Relaxed structures: R-3c Fe2O3(10-11) on Fm-3m TmN(100)

2 cells of Fe2O3(10-11) on 4 of TmN(100), with [1-210] along [001]; the film is strained by −0.2% and −4.3% in the plane and +2.0% along its normal. The learned potential PET-MAD placed the film on the substrate, for up to three pairs of terminations. DFT then relaxed up to 6 Å on each side of the interface, with the rest of the substrate held and the rest of the film rigid, and the same atoms of each slab alone.

The strained slab of R-3c Fe2O3(10-11) alone (44 Fe and 66 O atoms), relaxed in r2SCAN+rVV10:
110
Lattice="3.3775 3.3775 0 -6.755 6.755 0 0 0 36" pbc="T T F"
O -2.175 2.729 6.575
O -3.864 7.795 6.575
Fe 0.631 4.574 7.271
Fe -4.435 6.263 7.271
O 0.736 2.74 7.425
O -4.331 4.429 7.424
Fe -2.491 4.032 7.778
Fe -4.18 9.098 7.778
O -0.954 5.033 8.187
O -6.02 6.721 8.187
O 1.761 4.668 8.846
O -3.305 6.356 8.845
Fe 0.124 1.807 9.069
Fe -1.564 6.873 9.069
O -2.958 3.522 9.581
O -4.647 8.588 9.581
Fe 0.342 4.931 10.088
Fe -4.724 6.62 10.088
O -0.272 3.195 10.393
O -1.961 8.261 10.393
O 0.257 0.598 10.848
O -1.432 5.665 10.848
Fe -2.087 3.95 11.26
Fe -3.776 9.016 11.26
O 1.235 5.329 11.718
O -3.832 7.018 11.718
Fe -0.13 2.005 12.09
Fe -1.819 7.071 12.09
O 1.579 2.7 12.492
O -3.487 4.389 12.492
O -0.852 3.78 12.987
O -2.54 8.846 12.987
Fe 0.878 4.428 13.372
Fe -4.188 6.117 13.372
O -0.49 1.107 13.786
O -2.179 6.174 13.786
Fe -2.267 4.214 14.212
Fe -3.955 9.281 14.212
O 0.487 5.854 14.595
O -4.579 7.543 14.595
O 1.01 3.233 15.091
O -4.056 4.922 15.091
Fe 0.389 1.495 15.476
Fe -1.299 6.561 15.476
O -1.389 4.602 15.901
O -3.078 9.668 15.901
Fe 0.621 4.658 16.316
Fe -4.445 6.347 16.316
O -1.028 1.929 16.699
O -2.716 6.996 16.699
O -0.081 6.386 17.194
O -5.147 8.075 17.194
Fe -1.729 3.658 17.579
Fe -3.418 8.724 17.579
O 0.281 3.714 17.993
O -4.786 5.403 17.993
Fe 0.193 1.755 18.419
Fe -1.496 6.821 18.419
O 2.947 3.395 18.801
O -2.12 5.084 18.801
O -1.597 2.463 19.298
O -3.285 7.529 19.298
Fe 1.16 4.102 19.683
Fe -3.906 5.79 19.683
O 1.071 2.143 20.108
O -0.618 7.209 20.108
Fe -1.986 3.887 20.523
Fe -3.675 8.954 20.523
O -0.257 4.536 20.906
O -5.323 6.225 20.906
O 2.379 3.927 21.401
O -2.688 5.616 21.401
Fe 0.731 1.198 21.786
Fe -0.958 6.264 21.786
O -2.326 2.944 22.2
O -4.015 8.01 22.2
Fe 0.964 4.362 22.625
Fe -4.103 6.05 22.625
O 0.34 2.624 23.008
O -1.349 7.691 23.008
O -0.826 5.069 23.505
O -5.892 6.758 23.505
Fe -1.447 3.331 23.89
Fe -3.135 8.397 23.89
O 1.887 4.751 24.245
O -3.179 6.439 24.245
Fe 0.48 1.408 24.727
Fe -1.209 6.474 24.727
O -2.882 3.747 25.125
O -4.571 8.813 25.125
O -0.26 3.184 25.577
O -1.949 8.25 25.577
Fe 1.466 3.844 25.845
Fe -3.6 5.533 25.845
O 0.004 0.473 26.391
O -1.684 5.54 26.391
Fe -1.687 3.601 26.9
Fe -3.375 8.668 26.9
O 1.182 5.214 27.079
O -3.884 6.903 27.079
O 1.559 2.465 27.822
O -3.507 4.154 27.822
Fe 0.493 1 28.192
Fe -1.196 6.066 28.192
O -0.74 4.248 28.528
O -5.807 5.937 28.528
Fe 1.088 4.121 28.66
Fe -3.978 5.809 28.66
O -0.789 1.315 29.436
O -2.478 6.381 29.436
